Relaxed structures from a DFT study of a C dangling bond (backed by three Si) near the interface of Al2O3 on 4H-SiC(0001)

They can include metastable forms and reference structures, such as a clean host or a free molecule. Learned potentials proposed many of the starting structures, and made any amorphous part.

A reaction's end (Al50C75H5O81Si75, net moment 1 μB), relaxed in r2SCAN:
286
Lattice="11.0974 0 0 -0.4268 11.0892 0 0.2194 0.2714 24.2736" pbc="T T T"
C 8.163 0.791 0.125
C 10.321 3.061 0.225
C 7.301 3.734 0.215
C 4.272 4.428 0.177
C 6.478 6.649 0.228
C 0.449 8.215 0.2
C 5.568 9.622 0.177
C 0.051 0.09 0.299
C 5.162 1.508 0.317
C 3.424 7.504 0.284
C 8.646 8.942 0.256
C 2.58 10.47 0.292
C 2.203 2.326 0.383
C 1.278 5.227 0.374
C 9.427 5.897 0.464
Si 6.472 0.258 0.805
Si 8.595 2.511 0.795
Si 5.595 3.258 0.844
Si 4.73 6.18 0.768
Si 6.874 8.402 0.791
Si 0.451 1.829 0.9
Si 7.692 5.426 0.934
Si 1.694 7.009 0.864
Si 9.899 7.687 0.916
Si 3.911 9.2 0.908
Si 0.866 9.898 0.886
Si 8.99 10.688 0.864
Si 3.481 1.064 0.989
Si 2.628 4.047 1.003
Si 10.708 4.702 1.075
C 6.459 0.291 2.726
C 8.591 2.516 2.729
C 4.725 6.218 2.709
C 6.894 8.434 2.713
C 3.463 1.052 2.832
C 0.484 1.801 2.791
C 5.592 3.261 2.752
C 2.609 4.019 2.85
C 7.711 5.462 2.808
C 1.739 6.962 2.773
C 9.865 7.694 2.801
C 3.881 9.197 2.781
C 0.904 9.919 2.778
C 9.016 10.67 2.76
C 10.714 4.729 2.898
Si 1.746 0.551 3.424
Si 9.862 1.3 3.403
Si 6.883 2.022 3.368
Si 3.904 2.782 3.439
Si 8.986 4.228 3.439
Si 6.001 4.988 3.4
Si 3.036 5.754 3.417
Si 8.151 7.199 3.401
Si 5.176 7.941 3.361
Si 2.176 8.685 3.412
Si 10.286 9.428 3.405
Si 7.308 10.158 3.378
Si 4.335 10.904 3.416
Si 0.907 3.504 3.475
Si 0.046 6.476 3.452
C 1.752 0.55 5.312
C 9.863 1.298 5.302
C 6.875 2.025 5.279
C 3.894 2.773 5.321
C 0.907 3.505 5.346
C 8.999 4.24 5.324
C 6.009 4.991 5.296
C 3.036 5.738 5.311
C 0.048 6.47 5.332
C 8.152 7.206 5.296
C 5.17 7.943 5.273
C 2.182 8.682 5.305
C 10.29 9.43 5.298
C 7.303 10.157 5.279
C 4.32 10.902 5.303
Si 6.454 0.3 5.917
Si 3.463 1.043 5.931
Si 0.474 1.778 5.945
Si 8.573 2.518 5.934
Si 5.606 3.265 5.926
Si 2.616 4.008 5.945
Si 10.713 4.739 5.949
Si 7.721 5.483 5.927
Si 4.743 6.226 5.93
Si 1.756 6.961 5.946
Si 9.859 7.705 5.93
Si 6.873 8.437 5.92
Si 3.892 9.174 5.925
Si 0.901 9.911 5.932
Si 9.006 10.658 5.919
C 6.444 0.296 7.803
C 3.462 1.044 7.813
C 0.478 1.776 7.826
C 8.57 2.519 7.821
C 5.609 3.269 7.813
C 2.615 4.003 7.829
C 10.715 4.737 7.831
C 7.732 5.488 7.81
C 4.745 6.225 7.82
C 1.756 6.951 7.831
C 9.861 7.707 7.808
C 6.869 8.436 7.81
C 3.887 9.175 7.82
C 0.905 9.904 7.817
C 9.005 10.659 7.806
Si 8.139 0.789 8.443
Si 5.175 1.54 8.431
Si 10.282 3.003 8.444
Si 4.326 4.497 8.448
Si 9.436 5.988 8.45
Si 8.574 8.933 8.444
Si 10.72 11.132 8.44
Si 2.191 2.276 8.453
Si 7.31 3.778 8.461
Si 1.328 5.225 8.464
Si 6.456 6.71 8.462
Si 3.462 7.451 8.46
Si 0.47 8.178 8.455
Si 5.594 9.663 8.463
Si 2.608 10.413 8.455
C 8.117 0.783 10.339
C 5.175 1.553 10.302
C 10.269 2.989 10.326
C 4.326 4.49 10.343
C 9.454 6.003 10.322
C 6.463 6.705 10.35
C 8.569 8.939 10.322
C 10.725 11.118 10.323
C 2.196 2.281 10.362
C 7.32 3.799 10.377
C 1.327 5.207 10.369
C 3.453 7.444 10.358
C 0.48 8.165 10.35
C 5.583 9.656 10.37
C 2.608 10.424 10.36
Si 0.473 1.763 10.91
Si 8.552 2.504 10.903
Si 5.619 3.268 10.929
Si 10.688 4.73 10.95
Si 8.994 10.657 10.914
Si 6.403 0.296 10.984
Si 3.486 1.066 10.963
Si 2.622 4.004 10.953
Si 7.784 5.542 11.042
Si 4.76 6.221 10.956
Si 1.748 6.921 10.971
Si 9.854 7.724 10.967
Si 6.87 8.424 11.005
Si 3.875 9.166 10.963
Si 0.904 9.885 10.956
H 0.502 1.714 12.385
H 4.725 6.194 12.448
O 10.583 4.675 12.534
O 9.07 10.739 12.549
O 6.181 0.35 12.616
O 3.63 1.154 12.641
O 8.431 2.445 12.565
O 5.606 3.197 12.6
O 2.771 4.017 12.634
O 1.828 6.873 12.636
O 9.744 7.901 12.621
O 6.906 8.289 12.605
O 3.754 9.256 12.617
O 0.887 9.691 12.602
O 8.003 5.703 12.675
Al 4.248 10.831 13.48
Al 4.009 2.904 13.565
Al 8.112 7.433 13.563
Al 9.35 4.122 13.662
Al 2.007 8.491 13.678
Al 10.164 9.444 13.693
Al 9.566 1.058 13.752
Al 6.903 2.365 13.755
Al 2.554 5.432 13.928
O 10.324 2.635 14.136
O 10.486 11.134 14.408
O 7.963 1.034 14.607
O 5.141 1.951 14.636
O 7.734 3.775 14.593
O 8.693 8.92 14.618
O 2.716 10.154 14.599
O 3.937 4.4 14.725
O 2.88 7.094 14.727
O 0.467 8.76 14.771
O 2.04 1.702 14.871
Al 1.102 11.075 14.865
O 1.264 4.566 14.956
Al 0.706 2.818 15.052
O 9.757 5.241 15.054
O 5.155 10.463 15.136
O 7.618 6.828 15.243
Al 7.935 5.142 15.732
Al 6.689 11.182 15.778
Al 0.134 5.504 15.974
Al 3.824 9.621 16.064
Al 4.745 1.383 16.245
Al 8.145 8.392 16.221
Al 4.448 4.403 16.41
Al 2.841 7.17 16.485
O 10.96 2.394 16.631
O 0.974 6.897 16.627
Al 0.372 8.624 16.596
O 0.59 10.686 16.608
O 6.237 4.39 16.757
O 4.531 8.011 16.825
O 2.309 8.89 16.839
O 6.403 1.385 16.894
O 7.365 10.019 16.901
O 3.472 11.129 17.022
O 4.058 2.783 17.129
O 9.703 8.476 17.144
O 8.879 5.066 17.323
O 3.259 5.537 17.251
Al 0.234 0.946 17.555
O 0.344 4.706 17.626
Al 6.852 2.951 17.693
Al 10.038 3.573 17.748
O 7.29 7.452 17.717
Al 1.92 10.444 17.851
O 8.532 2.625 18.084
Al 5.626 7.783 18.205
O 1.846 1.104 18.374
Al 1.885 5.163 18.392
Al 8.638 6.481 18.359
O 9.66 11.223 18.539
Al 3.286 2.115 18.568
O 0.58 9.076 18.616
Al 7.116 10.322 18.682
O 5.544 9.484 18.891
Al 9.896 9.087 18.97
O 10.632 2.619 19.234
O 2.385 3.556 19.188
O 2.709 9.98 19.331
Al 9.154 1.462 19.401
O 6.166 3.466 19.36
O 9.816 7.255 19.406
O 7.367 0.824 19.547
O 4.605 1.192 19.47
O 5.36 6.463 19.517
O 8.185 9.316 19.613
O 1.721 6.425 19.651
Al 4.307 10.476 19.667
O 8.137 5.527 19.779
Al 1.779 8.419 19.83
Al 6.478 5.122 19.947
Al 1.025 2.818 20.096
Al 5.925 2.05 20.454
O 3.36 8.113 20.631
Al 9.454 6.307 20.914
O 1.528 1.35 21.026
O 10.206 9.692 20.956
Al 4.432 6.891 21.065
O 9.621 1.146 21.205
O 0.71 4.153 21.187
Al 1.533 5.793 21.398
Al 8.5 9.229 21.409
O 4.493 10.325 21.429
Al 11.165 0.254 21.51
O 1.364 9.137 21.51
O 4.425 2.547 21.61
O 3.435 5.46 21.601
O -0.008 6.843 21.641
O 8.32 7.43 21.744
O 7.216 2.352 21.789
O 6.464 5.16 21.787
O 5.742 7.884 21.847
O 7.219 10.39 21.933
O 9.275 4.701 22.019
Al 3.02 9.334 22.047
Al 2.971 1.434 22.136
Al 8.258 0.944 22.385
Al 7.67 3.965 22.52
Al -0.004 8.523 22.497
Al 5.734 9.605 22.484
Al 3.941 4.054 22.62
Al 6.9 6.8 22.572
Al 10.873 4.172 22.729
O 2.77 10.959 23.046
O 3.534 8.047 23.13
O 9.314 9.38 23.119
O 0.448 0.453 23.154
O 2.597 2.819 23.18
O 1.216 5.265 23.217
H 9.927 7.473 23.391
H 5.353 1.77 23.497
H 9.624 5.981 23.662

A reaction's end (Al50C75H5O81Si75, net moment 1 μB), relaxed in r2SCAN:
286
Lattice="11.0974 0 0 -0.4268 11.0892 0 0.2194 0.2714 24.2736" pbc="T T T"
C 8.174 0.783 0.121
C 10.355 3.07 0.248
C 7.302 3.726 0.216
C 4.271 4.417 0.169
C 6.472 6.64 0.211
C 0.427 8.193 0.213
C 5.576 9.616 0.184
C 0.051 0.05 0.303
C 5.168 1.499 0.321
C 3.424 7.505 0.275
C 8.659 8.895 0.268
C 2.577 10.459 0.293
C 2.192 2.311 0.417
C 1.316 5.221 0.387
C 9.451 5.967 0.414
Si 6.481 0.249 0.808
Si 8.618 2.505 0.78
Si 4.73 6.178 0.761
Si 6.878 8.385 0.793
Si 0.44 1.787 0.94
Si 5.597 3.25 0.854
Si 7.723 5.44 0.891
Si 1.7 7.006 0.866
Si 3.916 9.194 0.907
Si 0.868 9.871 0.902
Si 8.987 10.661 0.862
Si 3.488 1.047 0.982
Si 2.646 4.041 1.023
Si 10.705 4.733 1.019
Si 9.905 7.684 0.991
C 6.465 0.284 2.728
C 8.599 2.509 2.72
C 4.73 6.21 2.703
C 6.898 8.422 2.715
C 3.467 1.046 2.828
C 0.484 1.777 2.81
C 5.597 3.255 2.755
C 7.729 5.458 2.78
C 1.748 6.954 2.776
C 9.876 7.693 2.845
C 3.885 9.191 2.781
C 0.912 9.907 2.791
C 9.015 10.653 2.761
C 2.619 4.004 2.861
C 10.722 4.735 2.867
Si 1.756 0.537 3.435
Si 9.856 1.286 3.408
Si 6.892 2.016 3.366
Si 3.911 2.772 3.447
Si 9.001 4.225 3.422
Si 6.016 4.984 3.387
Si 3.043 5.746 3.42
Si 8.155 7.19 3.408
Si 5.18 7.934 3.362
Si 2.184 8.675 3.42
Si 10.293 9.426 3.425
Si 7.31 10.146 3.381
Si 4.341 10.897 3.416
Si 0.902 3.502 3.464
Si 0.057 6.464 3.461
C 1.759 0.544 5.319
C 9.864 1.29 5.304
C 6.881 2.021 5.277
C 3.9 2.765 5.326
C 0.908 3.5 5.338
C 9.006 4.236 5.314
C 6.018 4.987 5.287
C 3.042 5.732 5.312
C 0.056 6.463 5.339
C 8.155 7.2 5.301
C 5.174 7.937 5.273
C 2.187 8.675 5.312
C 10.295 9.429 5.312
C 7.306 10.15 5.283
C 4.324 10.897 5.303
Si 6.458 0.295 5.918
Si 3.469 1.037 5.937
Si 0.477 1.774 5.944
Si 8.577 2.516 5.932
Si 5.612 3.261 5.925
Si 2.618 4.002 5.944
Si 10.716 4.734 5.949
Si 7.727 5.476 5.926
Si 4.749 6.22 5.929
Si 9.864 7.7 5.934
Si 6.875 8.43 5.923
Si 3.897 9.168 5.928
Si 0.907 9.906 5.941
Si 9.008 10.653 5.927
Si 1.762 6.954 5.952
C 6.447 0.294 7.804
C 3.466 1.041 7.817
C 0.481 1.773 7.827
C 8.573 2.517 7.821
C 5.613 3.267 7.812
C 2.617 3.999 7.828
C 10.718 4.733 7.832
C 7.736 5.484 7.809
C 4.75 6.221 7.819
C 1.761 6.947 7.835
C 9.864 7.704 7.811
C 6.872 8.433 7.812
C 3.891 9.172 7.823
C 0.909 9.901 7.823
C 9.007 10.656 7.81
Si 8.141 0.788 8.445
Si 5.179 1.538 8.433
Si 10.284 3 8.447
Si 4.328 4.494 8.448
Si 8.577 8.929 8.447
Si 10.723 11.13 8.443
Si 2.193 2.273 8.455
Si 7.313 3.776 8.463
Si 1.331 5.221 8.466
Si 9.439 5.984 8.451
Si 6.46 6.706 8.463
Si 3.467 7.447 8.463
Si 0.474 8.174 8.459
Si 5.597 9.66 8.465
Si 2.612 10.41 8.46
C 8.117 0.783 10.34
C 5.176 1.552 10.304
C 10.27 2.988 10.329
C 4.327 4.489 10.343
C 9.456 6.002 10.323
C 8.571 8.938 10.324
C 10.726 11.118 10.326
C 2.198 2.281 10.365
C 7.32 3.798 10.378
C 1.329 5.206 10.37
C 6.466 6.702 10.351
C 3.456 7.442 10.361
C 0.482 8.164 10.353
C 5.585 9.655 10.371
C 2.61 10.423 10.364
Si 0.474 1.762 10.913
Si 8.551 2.505 10.906
Si 5.62 3.268 10.932
Si 8.994 10.658 10.915
Si 6.404 0.295 10.986
Si 3.488 1.066 10.966
Si 2.623 4.004 10.957
Si 10.691 4.73 10.952
Si 7.787 5.541 11.044
Si 4.763 6.219 10.957
Si 1.75 6.92 10.974
Si 9.856 7.724 10.97
Si 6.872 8.423 11.005
Si 3.877 9.164 10.967
Si 0.906 9.884 10.958
H 0.504 1.715 12.388
H 4.729 6.191 12.449
O 10.588 4.683 12.536
O 9.065 10.744 12.549
O 6.177 0.345 12.616
O 3.63 1.157 12.643
O 8.425 2.449 12.567
O 5.603 3.203 12.604
O 2.769 4.024 12.638
O 1.829 6.875 12.639
O 9.744 7.904 12.623
O 6.906 8.287 12.604
O 3.753 9.255 12.619
O 0.884 9.692 12.602
O 8.011 5.7 12.678
Al 4.247 10.83 13.479
Al 4.002 2.913 13.574
Al 8.115 7.442 13.567
Al 9.56 1.071 13.748
Al 9.348 4.143 13.665
Al 1.998 8.496 13.684
Al 10.164 9.453 13.695
Al 6.9 2.382 13.763
Al 2.546 5.444 13.934
O 10.318 2.649 14.132
O 10.487 11.149 14.398
O 7.958 1.046 14.608
O 5.138 1.966 14.642
O 7.732 3.79 14.601
O 8.692 8.932 14.618
O 2.708 10.163 14.597
O 3.927 4.414 14.737
O 2.869 7.105 14.734
O 0.459 8.763 14.773
O 2.037 1.726 14.865
Al 1.101 11.097 14.858
Al 0.698 2.839 15.05
O 1.257 4.584 14.964
O 9.755 5.258 15.059
O 5.151 10.467 15.129
O 7.613 6.842 15.243
Al 7.932 5.159 15.737
Al 6.678 11.194 15.774
Al 0.13 5.522 15.988
Al 3.819 9.634 16.063
Al 8.141 8.407 16.222
Al 4.735 1.406 16.252
Al 4.43 4.425 16.426
Al 2.83 7.186 16.494
O 10.95 2.425 16.627
O 0.967 6.918 16.636
Al 0.364 8.644 16.6
O 0.58 10.701 16.594
O 6.225 4.411 16.763
O 4.527 8.024 16.813
O 2.308 8.909 16.849
O 6.396 1.398 16.891
O 7.357 10.033 16.897
O 3.468 11.145 17.016
O 4.054 2.801 17.14
O 9.695 8.485 17.15
O 8.874 5.09 17.328
O 3.242 5.561 17.28
Al 0.223 0.967 17.539
O 0.333 4.737 17.649
Al 6.843 2.966 17.683
O 7.29 7.474 17.716
Al 10.031 3.595 17.755
Al 1.909 10.475 17.842
O 8.522 2.643 18.078
Al 5.623 7.803 18.191
O 1.833 1.129 18.341
Al 1.865 5.199 18.438
Al 8.641 6.508 18.363
O 9.648 11.241 18.519
Al 3.263 2.138 18.575
O 0.572 9.105 18.606
Al 7.105 10.336 18.678
O 5.532 9.503 18.883
Al 9.895 9.126 18.971
O 10.618 2.633 19.235
O 2.368 3.572 19.188
O 2.672 10.043 19.344
Al 9.139 1.474 19.388
O 6.159 3.47 19.355
O 9.818 7.281 19.422
O 7.34 0.84 19.54
O 4.582 1.206 19.485
O 5.359 6.482 19.485
O 8.186 9.347 19.613
O 1.677 6.502 19.683
Al 4.29 10.476 19.677
O 8.124 5.544 19.777
Al 1.787 8.45 19.813
Al 6.459 5.134 19.92
Al 1 2.843 20.115
Al 5.923 2.036 20.425
O 3.417 8.19 20.564
Al 9.423 6.358 20.922
O 1.577 1.322 20.988
Al 4.429 6.924 21.021
O 10.215 9.734 20.972
O 0.753 4.253 21.141
O 9.562 1.13 21.176
Al 1.446 5.889 21.442
Al 8.512 9.229 21.409
O 4.508 10.365 21.443
Al 11.145 0.334 21.501
O 1.38 9.047 21.514
O 4.398 2.59 21.648
O 3.43 5.527 21.564
O 8.25 7.443 21.691
O 7.15 2.323 21.801
O 6.353 5.155 21.766
O 10.983 6.871 21.785
O 5.716 7.899 21.846
O 9.036 4.776 22.011
Al 3.024 9.344 22.034
O 7.247 10.375 21.971
Al 3.009 1.428 22.1
Al 8.243 0.947 22.384
Al 7.487 3.933 22.535
Al -0.023 8.593 22.529
Al 5.739 9.609 22.49
Al 3.94 4.143 22.579
Al 6.871 6.802 22.552
Al 0.587 3.55 22.825
H 9.592 4.723 22.805
O 2.755 10.965 23.046
O 2.436 2.822 23.143
O 3.522 8.063 23.125
O 9.338 9.145 23.128
O 1.395 5.196 23.22
O -0.021 11.295 23.153
H 5.359 1.767 23.502
H 9.785 6.329 23.608

A reaction's end (Al50C75H5O81Si75, net moment 1 μB), relaxed in r2SCAN under constraints:
286
Lattice="11.0974 0 0 -0.4268 11.0892 0 0.2194 0.2714 24.2736" pbc="T T T"
C 8.181 0.802 0.12
C 10.323 3.115 0.177
C 7.299 3.76 0.214
C 4.291 4.476 0.204
C 6.464 6.68 0.232
C 0.451 8.281 0.247
C 5.578 9.654 0.215
C 0.052 0.063 0.272
C 5.179 1.552 0.344
C 1.275 5.297 0.342
C 8.651 8.912 0.285
C 2.224 2.38 0.368
C 9.455 6.006 0.4
C 3.433 7.583 0.36
C 2.607 10.538 0.367
Si 6.486 0.288 0.818
Si 0.457 1.858 0.802
Si 8.608 2.537 0.774
Si 4.731 6.228 0.8
Si 6.875 8.421 0.82
Si 5.606 3.301 0.876
Si 7.724 5.472 0.889
Si 1.698 7.065 0.881
Si 8.99 10.689 0.865
Si 3.499 1.127 1.025
Si 2.625 4.102 0.983
Si 10.702 4.766 1.026
Si 9.914 7.723 0.988
Si 3.928 9.259 0.973
Si 0.895 9.942 0.954
C 6.468 0.322 2.74
C 0.486 1.809 2.73
C 8.6 2.541 2.715
C 4.73 6.253 2.732
C 6.895 8.454 2.736
C 5.601 3.297 2.772
C 2.608 4.059 2.837
C 7.73 5.492 2.781
C 1.747 6.997 2.789
C 9.882 7.722 2.846
C 3.894 9.244 2.834
C 0.918 9.954 2.821
C 9.016 10.677 2.761
C 3.474 1.1 2.86
C 10.714 4.763 2.863
Si 1.754 0.59 3.431
Si 9.867 1.318 3.381
Si 6.894 2.051 3.373
Si 3.906 2.828 3.449
Si 0.902 3.526 3.436
Si 8.995 4.254 3.422
Si 6.017 5.023 3.4
Si 3.038 5.785 3.426
Si 8.158 7.222 3.412
Si 5.18 7.973 3.39
Si 2.189 8.716 3.442
Si 10.296 9.456 3.431
Si 7.31 10.18 3.39
Si 4.345 10.948 3.445
Si 0.059 6.496 3.464
C 1.755 0.579 5.317
C 9.869 1.317 5.288
C 6.882 2.05 5.282
C 3.898 2.805 5.329
C 0.907 3.523 5.321
C 9.004 4.263 5.313
C 6.02 5.018 5.297
C 3.04 5.762 5.319
C 0.055 6.487 5.34
C 8.156 7.226 5.306
C 5.174 7.967 5.294
C 2.186 8.706 5.329
C 10.295 9.453 5.316
C 7.307 10.18 5.29
C 4.325 10.933 5.326
Si 6.46 0.326 5.928
Si 3.466 1.073 5.939
Si 0.475 1.802 5.94
Si 8.58 2.54 5.927
Si 5.612 3.291 5.928
Si 2.613 4.032 5.944
Si 10.717 4.756 5.943
Si 7.728 5.503 5.931
Si 4.748 6.248 5.938
Si 9.864 7.724 5.936
Si 6.877 8.458 5.931
Si 3.898 9.2 5.942
Si 0.905 9.938 5.943
Si 9.01 10.682 5.925
Si 1.761 6.981 5.958
C 6.449 0.316 7.811
C 3.463 1.063 7.82
C 0.479 1.794 7.823
C 8.573 2.535 7.817
C 5.611 3.287 7.815
C 2.612 4.02 7.829
C 10.717 4.75 7.827
C 7.735 5.503 7.813
C 4.747 6.241 7.825
C 1.758 6.967 7.84
C 9.864 7.722 7.813
C 6.872 8.454 7.818
C 3.891 9.194 7.834
C 0.908 9.924 7.826
C 9.008 10.678 7.811
Si 8.143 0.806 8.446
Si 5.176 1.557 8.434
Si 10.283 3.017 8.441
Si 4.326 4.513 8.449
Si 8.577 8.948 8.447
Si 10.723 11.15 8.445
Si 2.189 2.293 8.454
Si 7.313 3.792 8.462
Si 1.327 5.24 8.467
Si 9.44 6 8.451
Si 6.458 6.726 8.464
Si 3.465 7.467 8.468
Si 0.472 8.195 8.46
Si 5.599 9.682 8.472
Si 2.609 10.43 8.463
C 8.12 0.793 10.342
C 5.173 1.563 10.305
C 10.27 2.996 10.32
C 4.325 4.501 10.345
C 9.453 6.008 10.324
C 6.461 6.716 10.349
C 8.57 8.947 10.324
C 10.725 11.13 10.331
C 2.194 2.291 10.362
C 7.321 3.804 10.379
C 1.322 5.215 10.372
C 3.453 7.457 10.366
C 0.477 8.176 10.351
C 5.588 9.673 10.378
C 2.606 10.434 10.367
Si 0.472 1.775 10.914
Si 8.557 2.511 10.904
Si 5.618 3.277 10.93
Si 8.995 10.663 10.915
Si 6.406 0.314 10.988
Si 3.482 1.075 10.962
Si 2.62 4.013 10.951
Si 10.684 4.732 10.953
Si 7.778 5.549 11.038
Si 4.759 6.232 10.961
Si 1.745 6.932 10.97
Si 9.852 7.729 10.964
Si 6.871 8.434 11.008
Si 3.88 9.18 10.969
Si 0.904 9.892 10.965
H 0.5 1.732 12.39
O 10.564 4.639 12.535
H 4.727 6.2 12.452
O 6.192 0.395 12.629
O 3.622 1.159 12.641
O 8.443 2.435 12.569
O 5.605 3.189 12.601
O 2.767 4.01 12.632
O 1.808 6.875 12.63
O 9.732 7.889 12.619
O 6.904 8.294 12.608
O 3.782 9.276 12.617
O 0.881 9.687 12.609
O 9.062 10.723 12.552
O 7.977 5.704 12.669
Al 4.245 10.842 13.489
Al 4.019 2.89 13.552
Al 8.094 7.404 13.558
Al 6.885 2.299 13.735
Al 9.344 4.05 13.659
Al 1.975 8.455 13.685
Al 10.134 9.415 13.69
Al 9.554 1.016 13.775
Al 2.534 5.381 13.946
O 10.317 2.584 14.168
O 10.455 11.085 14.435
O 7.95 0.99 14.619
O 5.116 1.902 14.632
O 7.712 3.722 14.581
O 8.675 8.884 14.628
O 2.691 10.103 14.598
O 3.923 4.35 14.726
O 2.848 7.041 14.728
O 0.433 8.722 14.758
O 2.012 1.617 14.921
Al 1.069 10.999 14.889
O 1.247 4.497 14.963
O 9.735 5.195 15.029
Al 0.696 2.747 15.094
O 7.604 6.784 15.234
O 5.126 10.447 15.15
Al 7.929 5.091 15.701
Al 6.672 11.147 15.797
Al 0.102 5.437 15.967
Al 3.78 9.574 16.055
Al 4.713 1.316 16.243
Al 8.117 8.345 16.22
Al 4.42 4.329 16.412
Al 2.8 7.114 16.489
O 0.928 6.837 16.606
Al 0.333 8.556 16.575
O 0.546 10.586 16.634
O 10.95 2.309 16.674
O 6.204 4.333 16.767
O 4.489 7.984 16.804
O 2.248 8.823 16.806
O 6.373 1.339 16.907
O 7.354 9.975 16.912
O 3.433 11.067 17.034
O 4.006 2.707 17.127
O 3.238 5.474 17.223
O 9.672 8.376 17.17
O 8.87 5 17.294
Al 0.213 0.845 17.579
O 0.33 4.637 17.607
Al 6.832 2.905 17.7
O 7.241 7.404 17.686
Al 10.026 3.509 17.768
Al 1.893 10.316 17.877
O 8.507 2.582 18.122
Al 5.589 7.764 18.168
Al 8.566 6.405 18.311
O 1.813 0.954 18.443
Al 1.879 5.083 18.371
Al 3.229 2.018 18.566
O 9.611 11.197 18.567
O 0.52 9.02 18.695
Al 7.13 10.27 18.704
O 5.547 9.433 18.904
Al 9.85 8.935 19.007
O 2.355 3.475 19.174
O 10.603 2.627 19.297
O 6.08 3.38 19.346
O 2.777 9.733 19.257
Al 9.153 1.431 19.45
O 9.737 7.1 19.438
O 4.543 1.117 19.5
O 5.24 6.467 19.489
O 7.35 0.764 19.582
O 1.801 6.323 19.612
O 8.16 9.215 19.627
O 7.929 5.434 19.671
Al 4.285 10.413 19.655
Al 6.285 5.047 19.928
Al 1.609 8.423 20.02
Al 0.988 2.881 20.16
Al 5.918 1.957 20.447
Al 9.159 6.057 20.845
O 3.085 8.061 20.941
Al 4.35 6.944 21.014
O 10.151 9.591 20.991
O 1.529 1.464 21.13
O 9.688 1.056 21.219
O 0.722 4.254 21.194
Al 1.696 5.838 21.39
Al 8.472 9.076 21.441
O 4.48 10.303 21.425
Al -0.198 11.251 21.395
H 10.886 6.865 21.452
O 1.349 9.8 21.47
O 4.48 2.562 21.611
O 3.506 5.461 21.625
O 0.659 7.46 21.566
O 8.177 7.277 21.691
O 7.195 2.233 21.794
O 6.342 5.054 21.786
O 5.653 7.842 21.845
O 9.13 4.513 21.942
O 7.239 10.28 21.99
Al 3.041 1.517 22.146
Al 2.966 9.494 22.133
Al 8.3 0.856 22.372
Al 7.57 3.849 22.528
Al 5.686 9.56 22.531
Al 4.067 4.086 22.636
Al 6.779 6.723 22.583
Al 0.043 9.011 22.637
Al 10.794 4.308 22.677
O 9.287 9.016 23.148
O -0.117 11.024 23.129
O 2.829 11.102 23.14
O 2.668 2.906 23.179
O 1.156 5.41 23.18
O 3.593 8.303 23.258
H 5.367 1.805 23.525
H 9.716 6.356 23.562
